Relaxed structures: amorphous SiO2/HfO2 with an oxide layer of 75% W and 25% Ti

Each slab has the added oxide between SiO2 below and HfO2 above. Learned potentials melted, quenched and relaxed it. DFT then relaxed only its middle, for up to 12 steps.

A slab (Hf24O118Si24Ti2W6), relaxed in r2SCAN:
174
Lattice="10.5 0 0 0 10.5 0 0 0 31" pbc="T T F"
O 8.393 4.509 5.469
O 8.244 7.063 5.459
O 7.973 9.884 5.543
O 0.347 5.81 5.68
O 7.394 2.097 5.811
O 5.726 4.216 5.944
O 3.001 4.612 5.973
Si 9.213 5.822 5.995
O 9.852 1.128 6.147
Si 7.237 3.66 6.247
Si 8.248 0.815 6.319
Si 8.273 8.459 6.3
O 0.649 3.451 6.391
Si 1.443 4.853 6.483
O 4.195 2.248 6.58
Si 4.308 3.884 6.667
O 9.821 8.393 6.737
Si 0.405 1.994 7.027
O 1.873 1.411 7.278
O 1.326 9.439 7.547
O 9.158 5.789 7.622
Si 3.43 1.327 7.668
O 7.431 8.527 7.716
O 3.8 10.243 7.772
O 7.784 0.582 7.873
O 7.485 3.846 7.86
O 1.698 5.361 8.014
Si 0.031 8.687 8.14
O 4.382 4.26 8.271
O 3.086 7.684 8.334
O 10.147 2.132 8.423
Si 2.68 9.255 8.395
Si 8.338 4.94 8.718
Si 7.905 9.722 8.754
Si 1.965 6.646 8.953
O 0.535 7.417 9.01
O 3.798 1.893 9.14
O 9.495 9.501 9.084
O 7.537 5.957 9.632
Si 4.202 3.399 9.679
O 9.392 4.226 9.706
Si 9.915 2.722 9.866
O 2.301 9.443 10.045
O 7.114 9.911 10.118
O 8.683 1.874 10.494
O 2.04 6.174 10.456
O 5.56 3.606 10.602
O 3.017 3.8 10.693
O 0.69 2.67 10.81
Si 8.024 6.378 11.131
O 9.647 6.314 11.342
O 7.48 7.812 11.357
Si 0.772 6.298 11.525
Si 1.863 9.2 11.625
Si 1.77 3.495 11.698
Si 7.236 9.397 11.688
Si 8.176 1.742 11.98
Si 6.128 4.125 12.055
O 7.12 5.387 12.058
O 1.159 7.782 12.081
O 0.761 10.303 12.085
O 6.984 0.672 12.25
O 1.048 4.864 12.248
O 5.746 9.138 12.319
O 8.732 9.492 12.461
O 7.267 2.983 12.566
O 3.163 9.369 12.586
O 2.204 2.565 12.933
O 9.39 1.424 13.018
Si 9.949 10.367 13.029
O 4.981 4.199 13.186
O 4.268 7.064 13.196
Si 4.505 8.71 13.181
Ti 6.446 1.643 13.988
O 4.731 1.486 14.107
O 2.707 4.793 14.3
W 4.183 5.78 14.529
Hf 3.285 2.793 14.553
O 10.321 9.872 14.554
O 4.866 9.096 14.723
O 7.115 0.338 14.953
O 6.922 3.144 15.149
O 6.038 5.767 15.097
O 3.598 6.723 15.855
Ti 6.091 9.656 15.921
O 4.396 4.03 15.976
O 10.463 7.462 16.087
O 2.585 1.877 16.161
W 9.776 9.143 16.208
W 6.543 4.446 16.316
O 8.041 8.887 16.304
O 10.063 3.324 16.606
O 9.464 0.701 16.702
O 8.086 5.255 16.742
O 5.163 0.265 16.946
O 2.561 9.189 16.958
O 5.839 8.139 17.15
O 1.548 5.503 17.174
Hf 3.244 0.439 17.354
Hf 10.064 5.249 17.504
O 6.567 3.158 17.717
O 5.4 5.468 17.671
W 9.738 2.035 17.835
Hf 3.332 4.793 17.837
Hf 1.583 7.668 17.766
O 0.077 9.285 17.806
O 3.453 6.731 18.474
W 5.337 7.172 18.499
O 0.695 1.449 18.736
O 10.284 6.796 18.759
O 8.287 1.892 18.898
O 9.902 3.979 18.996
O 3.236 0.751 19.302
O 4.806 3.619 19.272
W 6.437 2.713 19.547
O 6.801 6.769 19.463
O 2.486 4.396 19.556
O 6.024 0.972 19.71
O 1.749 8.233 19.674
O 4.875 8.481 19.744
O 8.565 8.655 20.424
O 7.559 3.737 20.514
Hf 1.47 0.969 20.607
Hf 10.384 7.762 20.605
Hf 9.536 4.007 21.022
Hf 6.813 8.202 20.956
Hf 4.438 0.718 21.1
Hf 3.766 4.104 21.051
O 4.384 6.136 21.16
Hf 3.232 7.915 21.187
O 2.884 2.204 21.348
O 0.28 9.929 21.287
O 5.365 2.671 21.439
O 10.001 5.856 21.392
O 2.913 9.937 21.432
O 0.27 2.468 21.479
O 1.601 7.076 21.852
O 5.633 9.61 21.887
O 7.143 7.086 22.536
O 9.622 7.973 22.832
O 9.093 3.87 23.022
O 3.955 4.358 23.162
Hf 10.38 9.888 23.236
O 3.973 0.978 23.321
O 6.586 0.976 23.271
O 9.293 1.081 23.299
O 6.484 4.423 23.28
O 4.023 7.828 23.286
O 1.201 4.451 23.504
Hf 0.532 6.447 23.487
Hf 5.463 2.704 23.657
Hf 5.569 6.238 23.687
O 1.273 0.792 23.829
Hf 0.131 2.649 23.764
O 1.295 8.395 24.034
Hf 5.37 9.917 24
Hf 8.144 7.659 24.359
O 6.168 8.186 24.489
Hf 8.055 4.351 24.683
O 9.448 6.084 24.695
Hf 7.923 1.038 24.835
Hf 2.749 4.453 24.807
O 8.883 9.559 24.798
Hf 2.989 7.8 24.944
Hf 2.849 1.174 24.968
O 4.096 2.775 25.198
O 6.817 2.79 25.165
O 7.018 6.025 25.185
O 4.174 6.066 25.206
O 1.72 6.209 25.248
O 9.292 2.708 25.317
O 1.618 2.784 25.369
O 3.55 9.755 25.392
O 6.307 0.095 25.575

A slab (Hf24O118Si24Ti2W6), relaxed in r2SCAN:
174
Lattice="10.5 0 0 0 10.5 0 0 0 30" pbc="T T F"
O 4.413 2.258 5.071
O 3.94 5.146 5.121
O 2.058 3.404 5.26
O 4.41 7.723 5.375
O 2.868 0.084 5.532
O 1.858 6.798 5.53
O 5.436 10.142 5.463
Si 3.628 3.621 5.605
O 9.622 7.086 5.579
O 7.02 7.79 5.737
Si 4.308 0.776 5.82
O 0.536 1.276 5.769
Si 3.434 6.524 5.857
O 0.703 9.109 5.95
Si 5.616 8.594 6.026
O 10.113 3.799 6.101
Si 0.883 2.815 6.189
O 7.891 5.193 6.21
Si 0.564 7.515 6.207
Si 8.194 6.815 6.331
Si 1.424 10.497 6.268
O 8.135 2.381 6.922
Si 8.693 3.921 6.874
O 3.928 3.719 7.194
O 4.317 1.161 7.411
O 3.536 6.479 7.467
O 5.439 8.671 7.643
O 1.507 2.741 7.705
O 0.491 7.145 7.803
O 1.609 0.13 7.89
O 6.822 0.281 7.94
O 8.406 7.182 7.911
Si 4.563 2.6 8.148
Si 7.302 1.797 8.206
O 6.127 2.892 8.246
O 8.848 4.271 8.435
Si 1.221 1.483 8.693
Si 9.74 7.282 8.85
Si 6.03 9.64 8.793
O 10.134 1.554 8.892
Si 3.655 6.545 9.046
O 5.234 6.562 9.514
O 9.846 8.739 9.556
O 4.088 2.655 9.665
O 3.036 5.213 9.745
O 2.773 7.768 9.7
O 7.819 1.716 9.754
O 7.071 8.938 9.812
O 4.811 10.146 9.757
Si 8.817 4.689 9.984
O 9.684 6.094 9.994
O 1.859 1.584 10.177
Si 9.343 1.798 10.275
O 7.297 5.007 10.479
O 9.468 3.379 10.787
Si 6.026 5.971 10.823
Si 3.168 2.228 10.905
Si 9.97 9.347 11.064
O 9.829 0.502 11.171
Si 2.365 7.972 11.277
Si 3.265 5.104 11.352
Si 7.1 8.714 11.43
Si 4.56 10.129 11.373
O 0.912 8.704 11.557
O 4.868 5.206 11.681
O 6.591 7.204 11.706
O 3.929 1.081 11.77
O 2.807 3.583 11.76
O 3.509 8.98 11.847
O 8.653 8.855 11.898
O 2.501 6.454 11.956
O 6.016 9.788 12.05
O 5.484 2.877 13.787
O 7.126 8.367 14.372
O 10.312 2.959 14.476
O 2.308 1.018 14.719
O 7.684 4.046 15.011
O 4.492 9.363 15.035
O 7.269 1.336 15.335
W 6.113 2.673 15.34
Ti 0.826 1.566 15.638
W 6.018 8.575 15.641
W 9.362 3.877 15.661
O 9.856 0.594 15.773
Hf 3.426 0.227 16.09
O 10.083 5.445 16.109
O 4.713 1.713 16.166
O 5.586 6.945 16.319
O 1.004 7.916 16.725
O 0.828 3.028 16.846
O 5.739 4.026 16.796
O 6.728 9.68 16.857
O 2.722 5.724 16.964
O 1.673 0.412 17.084
Hf 8.39 0.489 17.118
O 8.833 2.859 17.072
Hf 4.555 5.648 17.449
Hf 0.93 6.181 17.659
O 9.257 9.348 17.695
O 3.625 9.105 17.821
Hf 0.657 9.291 18.024
O 6.822 1.753 18.16
Hf 10.4 2.959 18.636
W 6.181 3.325 18.662
O 4.251 3.801 18.749
O 7.441 4.52 18.825
O 10.021 4.901 18.796
O 9.481 1.137 18.876
O 5.115 6.216 19.209
O 0.821 7.594 19.221
O 4.488 0.671 19.346
O 1.977 5.382 19.507
W 3.832 9.444 19.567
O 1.921 10.109 19.68
O 1.543 2.718 19.797
O 8.645 6.983 19.97
O 5.445 8.743 19.956
Ti 3.086 4.104 20.2
O 6.051 3.028 20.442
O 8.73 9.607 20.353
O 9.155 3.028 20.509
Hf 8.775 4.984 20.538
O 3.276 7.943 20.735
Hf 8.807 1.104 20.895
Hf 1.907 1.161 21.026
Hf 1.523 6.825 20.989
Hf 5.4 6.924 21.048
Hf 5.154 1.391 21.153
O 3.474 2.609 21.315
W 8.736 8.129 21.308
O 6.956 0.573 21.515
O 0.002 5.406 21.541
O 3.566 5.406 21.496
O 6.966 5.454 21.484
O 3.594 0.025 21.565
O 0.074 0.547 21.582
O 0.026 8.102 21.762
O 6.997 8.094 21.869
O 1.756 1.425 23.185
O 5.257 1.423 23.183
O 8.758 1.423 23.183
O 1.756 6.676 23.193
O 5.255 6.674 23.188
O 8.761 6.672 23.191
O 1.758 4.15 23.385
O 5.257 4.149 23.384
O 8.76 4.148 23.383
O 1.759 9.398 23.382
O 5.259 9.397 23.38
O 8.762 9.396 23.383
Hf 0.01 0.012 23.67
Hf 3.509 0.012 23.668
Hf 7.011 0.011 23.667
Hf 0.009 5.264 23.677
Hf 3.508 5.264 23.676
Hf 7.009 5.261 23.674
Hf 1.757 2.676 24.771
Hf 5.258 2.674 24.769
Hf 8.759 2.674 24.769
Hf 1.758 7.928 24.775
Hf 5.259 7.927 24.772
Hf 8.761 7.926 24.774
O 0.006 1.38 25.142
O 3.51 1.381 25.139
O 7.008 1.382 25.137
O 3.514 6.633 25.148
O 7.006 6.633 25.142
O 0.008 3.821 25.199
O 3.507 3.822 25.199
O 7.008 3.822 25.197
O 0.007 6.631 25.151
O 0.011 9.073 25.198
O 3.508 9.074 25.195
O 7.01 9.074 25.194

A slab (Hf24O118Si24Ti2W6), relaxed in r2SCAN:
174
Lattice="10.5 0 0 0 10.5 0 0 0 30" pbc="T T F"
O 0.461 9.756 5.016
O 0.655 1.933 5.121
O 9.621 7.134 5.211
O 3.019 0.403 5.449
O 9.746 4.379 5.515
Si 1.363 0.512 5.625
Si 9.87 8.713 5.709
O 8.379 9.39 5.699
Si 10.28 2.947 6.106
O 5.738 10.232 6.128
Si 9.252 5.818 6.159
Si 4.124 10.233 6.506
O 8.962 2.128 6.644
O 7.651 5.815 6.564
O 4.944 6.432 6.642
O 3.642 8.702 6.567
Si 7.14 9.61 6.756
O 2.16 6.698 7.105
O 1.25 0.537 7.242
O 0.056 8.493 7.162
Si 3.674 7.267 7.277
O 0.745 3.134 7.422
Si 6.43 6.566 7.357
O 6.796 8.162 7.42
O 10.139 5.967 7.515
Si 0.728 7.141 7.758
O 7.773 0.113 7.87
O 4.055 0.388 8
Si 8.644 1.46 8.096
Si 0.999 1.764 8.278
O 10.036 1.285 8.9
O 7.601 2.466 8.867
O 6.143 5.999 8.879
O 3.961 7.389 8.873
O 2.287 1.761 9.287
Si 3.789 1.158 9.354
O 0.784 7.455 9.398
O 4.938 2.292 9.54
Si 5.154 6.866 9.842
Si 6.486 2.446 10.03
O 0.458 3.534 10.022
O 5.778 8.282 10.374
O 4.005 0.023 10.482
O 6.555 3.837 10.845
Si 0.243 7.347 10.928
O 6.886 1.253 11.029
O 4.777 5.81 11.018
O 9.932 5.926 11.014
Si 10.442 4.429 11.117
Si 4.796 9.31 11.191
O 9.762 8.47 11.565
O 3.696 8.287 11.74
Si 5.645 4.707 11.837
O 1.419 7.274 12.045
O 5.621 9.943 12.402
Si 6.826 0.526 12.463
O 8.174 10.156 12.584
O 4.679 3.765 12.744
O 10.418 3.991 12.662
Si 2.45 8.304 12.748
O 6.69 5.465 12.798
Si 8.973 8.828 12.947
O 2.018 9.839 12.992
O 8.129 7.504 13.411
O 6.551 1.479 13.707
O 2.378 4.002 13.863
Si 6.904 6.603 13.899
O 5.595 7.547 14.037
O 0.91 1.886 14.218
Si 3.922 3.543 14.15
O 2.984 7.724 14.182
W 0.624 3.616 14.344
Ti 2.439 0.431 14.445
O 9.744 9.177 14.354
O 3.94 2.01 14.727
O 0.711 5.699 14.888
Si 4.366 8.23 14.875
O 4.418 9.859 14.917
O 9.363 3.824 15.059
O 4.449 4.578 15.288
O 6.987 5.8 15.363
Hf 5.744 0.898 15.483
O 7.419 10.195 15.499
O 1.798 10.192 15.715
W 8.871 9.285 16.077
O 6.968 2.704 16.187
Ti 5.333 5.83 16.216
O 1.177 3.48 16.263
O 4.51 7.441 16.301
W 0.558 6.352 16.543
O 0.188 8.064 16.522
O 8.062 7.89 16.632
W 8.37 3.652 16.679
O 9.581 5.524 17.16
O 9.546 2.491 17.295
O 5.485 0.507 17.409
O 9.278 10.309 17.499
O 1.95 5.972 17.604
O 1.832 1.146 17.742
W 1.057 2.712 17.922
O 5.421 5.255 17.943
O 7.873 4.311 18.287
O 2.47 3.505 18.684
O 0.201 4.175 19.201
Hf 5.495 0.201 19.319
O 7.282 9.439 19.306
O 3.671 9.478 19.302
O 7.29 1.455 19.445
O 0.177 1.651 19.434
O 3.88 6.817 19.433
O 0.225 6.685 19.532
O 7.139 6.66 19.48
O 0.331 9.557 19.479
Hf 8.972 0.094 19.556
O 3.814 1.439 19.581
Hf 9.021 5.527 19.603
Hf 2.071 0.148 19.698
Hf 2.029 5.446 19.709
W 5.434 5.715 19.729
O 3.985 4.61 20.301
O 6.348 4.325 20.462
Hf 7.248 8.197 20.931
Hf 7.303 2.652 21.007
Hf 3.574 2.756 21.007
Hf 0.138 2.921 21.014
O 8.919 4.038 20.982
Hf 0.269 8.149 20.963
Hf 3.755 8.23 20.951
O 5.499 9.316 21.093
O 8.99 9.27 21.15
O 1.804 4.032 21.222
O 2.037 9.286 21.274
O 1.928 1.481 21.383
O 9.023 1.467 21.426
O 8.941 6.741 21.369
O 2.038 6.751 21.366
O 5.481 6.765 21.405
O 5.471 1.784 21.455
O 0.228 2.661 23.099
O 3.725 2.662 23.096
O 7.227 2.663 23.096
O 0.23 7.913 23.092
O 3.728 7.912 23.094
O 7.231 7.914 23.093
O 0.227 0.134 23.292
O 3.727 0.135 23.289
O 7.229 0.137 23.291
O 0.225 5.385 23.293
O 3.728 5.386 23.292
O 7.226 5.385 23.291
Hf 1.977 1.249 23.58
Hf 5.478 1.25 23.578
Hf 8.979 1.25 23.582
Hf 1.977 6.499 23.576
Hf 5.477 6.501 23.578
Hf 8.975 6.499 23.579
Hf 0.226 3.913 24.683
Hf 3.727 3.913 24.681
Hf 7.225 3.913 24.681
Hf 0.227 9.161 24.68
Hf 3.727 9.163 24.678
Hf 7.228 9.164 24.678
O 1.977 7.867 25.047
O 5.479 7.869 25.049
O 8.977 7.868 25.05
O 1.977 2.617 25.053
O 5.476 2.617 25.051
O 8.978 2.618 25.053
O 1.977 5.059 25.104
O 5.477 5.059 25.105
O 8.973 5.059 25.107
O 1.978 10.308 25.106
O 5.477 10.309 25.103
O 8.977 10.31 25.108

A slab (Hf24O118Si24Ti2W6), relaxed in r2SCAN:
174
Lattice="10.5 0 0 0 10.5 0 0 0 30" pbc="T T F"
O 3.448 8.718 5.024
O 0.634 7.739 5.179
O 6.03 9.548 5.154
O 8.596 8.468 5.513
O 4.009 0.845 5.621
Si 4.506 9.771 5.736
O 7.993 0.663 5.786
Si 2.166 7.961 5.75
O 9.42 3.087 5.904
Si 7.485 9.611 5.927
O 9.349 5.873 5.996
O 2.666 6.396 5.976
O 3.148 3.468 6.088
Si 9.773 7.464 6.069
O 10.472 0.589 6.17
Si 9.185 1.55 6.464
Si 3.411 1.947 6.683
Si 9.834 4.478 6.709
Si 2.521 4.906 6.684
O 0.948 4.583 6.858
O 1.863 9.152 6.865
Si 1.078 0.036 7.226
O 2.069 1.305 7.341
O 4.611 9.432 7.333
O 7.209 9.273 7.49
O 10.144 7.732 7.645
O 4.399 2.02 7.981
O 3.348 5.159 8.042
O 8.902 1.745 8.064
O 9.188 4.302 8.198
Si 5.838 8.989 8.288
O 0.243 10.16 8.566
O 5.655 7.423 8.676
Si 10.496 8.594 9.005
Si 9.105 2.983 9.1
Si 3.991 1.947 9.589
Si 3.471 4.902 9.622
O 5.99 9.87 9.597
O 1.373 8.196 9.81
O 7.577 6.146 9.899
O 10.472 2.883 9.977
O 3.309 3.345 9.982
Si 6.023 6.552 9.975
O 9.252 8.293 10.025
O 7.868 3.077 10.125
O 4.948 5.366 10.097
O 2.996 0.829 10.279
O 5.367 1.741 10.399
O 2.259 5.64 10.362
O 10.065 5.862 10.539
Si 8.802 6.861 10.705
Si 6.072 0.362 10.846
Si 0.966 5.705 11.336
O 5.959 7.49 11.296
O 7.526 0.804 11.386
Si 1.912 8.287 11.361
O 3.517 8.101 11.546
Si 7.821 2.402 11.603
Si 0.186 2.926 11.596
Si 2.317 0.709 11.776
O 1.625 9.76 11.928
O 1.146 1.746 12.008
O 5.297 10.036 11.991
O 0.847 4.31 12.127
Si 4.971 8.465 12.119
O 8.34 7.043 12.247
O 1.192 7.079 12.178
O 9.262 2.629 12.289
O 6.695 3.058 12.534
O 3.333 1.02 12.992
Ti 7.07 6.92 13.573
O 5.5 8.109 13.622
O 6.208 5.371 13.659
Ti 6.267 3.573 14.212
O 9.082 4.763 14.28
Si 3.835 1.115 14.523
O 4.981 2.282 14.611
O 3.188 7.309 14.745
O 7.881 2.408 14.817
O 8.194 7.437 14.93
O 10.405 9.27 14.963
O 7.506 10.042 15.06
O 4.266 10.13 15.05
O 2.602 1.701 15.481
W 4.372 8.246 15.549
W 8.9 3.833 15.731
O 0.196 3.122 15.778
W 9.007 8.837 15.823
O 6.958 4.316 15.883
O 5.836 7.221 16.016
W 7.527 1.05 16.148
W 1.533 2.361 16.827
O 6.036 1.112 17.014
O 9.106 4.936 17.129
O 8.707 10.366 17.104
O 8.615 2.226 17.162
O 2.127 4.225 17.236
O 3.71 8.348 17.188
O 0.64 0.953 17.317
O 9.514 7.989 17.302
O 4.758 4.855 17.381
Hf 6.682 5.761 17.469
O 2.875 2.22 18.2
W 3.49 4.314 18.485
O 0.267 2.941 18.827
O 6.989 4.29 18.757
O 5.638 6.869 18.828
Hf 9.528 1.044 18.895
O 8.094 6.462 18.907
O 3.092 6.124 18.976
O 0.146 9.705 19.098
O 5.356 9.823 19.113
O 2.889 9.908 19.119
Hf 4.046 8.134 19.246
O 4.775 3.017 19.289
O 0.062 6.279 19.283
Hf 4.131 1 19.438
Hf 9.167 4.552 19.392
Hf 9.382 8.084 19.463
O 8.215 10.167 19.585
O 8.385 2.479 19.857
O 2.579 4.24 20.248
Hf 6.544 3.196 20.488
Hf 1.551 6.184 20.547
Hf 1.271 2.744 20.642
Hf 6.676 6.366 20.589
Hf 6.642 9.718 20.644
Hf 1.471 9.796 20.568
O 2.565 7.964 20.654
O 2.695 1.232 20.807
O 0.08 1.059 20.913
O 5.645 1.163 20.942
O 7.86 8.043 20.858
O 7.978 4.798 20.99
O 0.141 4.487 21.064
O 5.38 4.79 21.101
O 0.123 8.121 21.095
O 5.285 8.095 21.054
O 1.267 2.887 22.719
O 6.516 2.877 22.72
O 1.269 6.375 22.713
O 6.518 6.379 22.716
O 1.269 9.878 22.718
O 6.519 9.873 22.719
O 3.991 2.876 22.912
O 9.239 2.881 22.91
O 3.993 6.376 22.91
O 9.242 6.379 22.906
O 3.993 9.875 22.91
O 9.244 9.882 22.912
Hf 5.108 1.126 23.203
Hf 10.357 1.132 23.202
Hf 5.108 4.628 23.202
Hf 10.36 4.63 23.2
Hf 5.111 8.126 23.203
Hf 10.36 8.127 23.197
Hf 2.523 2.878 24.301
Hf 7.773 2.878 24.303
Hf 2.524 6.375 24.298
Hf 7.776 6.377 24.3
Hf 2.524 9.875 24.3
Hf 7.774 9.876 24.301
O 1.23 1.133 24.672
O 3.67 1.124 24.725
O 6.48 1.127 24.672
O 8.921 1.129 24.728
O 1.232 4.633 24.675
O 3.673 4.626 24.726
O 6.483 4.63 24.672
O 8.924 4.628 24.725
O 1.232 8.127 24.669
O 3.673 8.126 24.726
O 6.483 8.128 24.676
O 8.924 8.127 24.722

A slab (Hf24O118Si24Ti2W6), relaxed in r2SCAN:
174
Lattice="10.5 0 0 0 10.5 0 0 0 30" pbc="T T F"
O 0.962 0.732 5.204
O 6.463 9.793 5.151
O 8.982 10.395 5.212
O 3.79 0.089 5.432
O 8.366 7.775 5.389
O 9.45 2.54 5.452
O 7.145 3.904 5.532
Si 7.912 9.303 5.73
Si 9.97 1.032 5.812
O 9.337 5.275 5.762
O 4.889 5.607 5.835
O 4.597 8.189 5.879
Si 5.062 9.721 5.989
Si 2.286 0.317 6.068
O 4.737 3.018 6.075
Si 8.681 3.822 6.1
Si 5.747 4.28 6.266
Si 9.066 6.73 6.444
Si 4.341 6.861 6.74
O 0.046 7.358 6.774
O 1.889 9.407 6.78
O 2.49 1.681 6.942
O 2.732 6.909 7.085
Si 3.699 2.698 7.264
Si 1.471 7.931 7.337
O 9.979 0.842 7.428
O 7.829 9.237 7.364
O 5.452 10.163 7.528
O 8.748 3.639 7.719
O 8.011 6.479 7.703
O 3.157 4.156 7.805
O 6.177 4.528 7.817
O 5.326 6.929 8.049
O 0.675 4.201 8.444
Si 6.609 5.971 8.424
Si 6.807 9.943 8.418
O 4.516 2.015 8.483
O 7.694 0.732 8.884
Si 9.333 0.768 8.918
O 1.22 8.086 8.901
Si 9.741 3.66 8.987
Si 2.15 4.229 9.068
O 9.774 2.166 9.627
O 6.433 9.114 9.724
O 9.88 9.924 9.666
O 2.467 2.88 9.916
Si 3.933 2.18 10.03
O 6.809 5.955 9.994
O 9.311 4.747 10.086
O 2.366 5.47 10.092
Si 0.261 8.623 10.071
O 9.863 7.364 10.584
O 4.084 8.4 10.732
O 3.668 0.786 10.795
O 4.871 3.082 11.036
Si 5.622 8.85 11.084
Si 9.67 5.862 11.199
O 1.347 9.025 11.188
Si 6.842 6.211 11.586
Si 2.128 5.54 11.716
Si 2.763 8.457 11.711
O 6.45 7.74 11.894
O 0.526 5.372 11.974
O 8.341 5.913 12.137
O 5.568 10.171 12.053
O 5.693 5.298 12.22
Si 4.064 0.285 12.296
Si 4.694 4.058 12.335
O 2.551 6.979 12.297
O 3.122 4.476 12.435
O 3.169 9.551 12.82
O 8.343 0.922 12.961
O 3.788 1.446 13.37
O 5.167 3.423 13.779
O 1.235 1.268 14.337
W 7.648 0.322 14.397
O 5.892 0.719 14.56
O 8.121 9.112 14.776
O 5.695 7.412 14.911
W 4.521 2.143 14.984
O 2.291 9.161 15.31
W 1.479 0.399 15.763
O 8.238 1.24 15.808
O 3.433 0.871 15.946
O 3.498 3.353 15.85
O 10.373 10.066 15.883
O 8.551 6.608 15.974
O 7.814 3.804 16.188
O 3.465 6.697 16.261
Hf 9.106 8.553 16.492
W 5.376 7.262 16.565
O 0.557 7.603 16.595
O 5.511 2.153 16.663
W 2.329 8.055 16.771
O 1.418 1.766 17.14
W 8.258 5.268 17.117
O 6.041 5.62 17.106
O 6.736 8.449 17.215
O 4.254 8.703 17.325
Hf 7.422 2.136 17.464
O 9.932 4.906 17.582
Hf 3.53 2.388 17.742
O 1.855 9.636 17.769
O 9.249 1.692 18.225
O 9.296 9.39 18.265
O 2.328 4.116 18.485
O 7.768 6.332 18.624
O 4.295 0.512 18.713
O 7.475 3.798 18.72
O 2.175 7.206 18.661
O 6.974 0.554 18.753
Ti 0.454 1.937 18.79
Hf 5.702 9.41 18.849
O 4.779 3.714 18.939
O 5.085 7.04 19.087
Hf 0.829 5.361 19.175
O 10.178 7.095 19.182
Ti 5.939 5.331 19.316
Hf 0.661 8.842 19.278
O 2.363 1.975 19.6
O 0.043 3.506 19.714
O 0.329 0.396 19.769
Hf 8.654 0.073 19.966
O 7.294 8.867 20.091
Hf 3.273 0.328 20.444
Hf 3.335 3.782 20.406
Hf 3.413 7.23 20.369
Hf 8.488 7.2 20.393
Hf 8.607 3.816 20.469
O 2.164 8.967 20.594
O 7.141 5.402 20.737
O 2.121 5.546 20.69
O 4.621 9.119 20.674
O 8.848 1.898 20.86
O 4.592 5.414 20.866
O 9.758 5.467 20.909
O 9.723 8.912 20.89
O 4.356 1.988 21.036
O 8.558 0.224 22.548
O 8.558 3.72 22.548
O 8.56 7.218 22.545
O 3.305 0.218 22.562
O 3.306 3.707 22.569
O 3.308 7.206 22.561
O 5.829 0.22 22.745
O 5.832 7.216 22.741
O 0.583 0.22 22.757
O 0.584 3.718 22.76
O 5.831 3.718 22.751
O 0.586 7.22 22.752
Hf 4.711 1.968 23.047
Hf 9.967 1.97 23.04
Hf 4.713 5.466 23.046
Hf 9.969 5.47 23.036
Hf 4.715 8.966 23.039
Hf 9.97 8.97 23.037
Hf 2.051 0.216 24.148
Hf 7.299 0.22 24.13
Hf 7.303 3.72 24.133
Hf 2.05 7.215 24.146
Hf 7.302 7.219 24.128
Hf 2.049 3.715 24.153
O 3.342 1.96 24.526
O 8.589 1.974 24.505
O 3.341 5.464 24.521
O 8.59 5.474 24.5
O 3.342 8.961 24.509
O 8.589 8.97 24.497
O 0.899 1.967 24.577
O 6.15 1.97 24.567
O 0.898 5.47 24.573
O 6.151 5.473 24.567
O 0.899 8.967 24.574
O 6.151 8.97 24.56
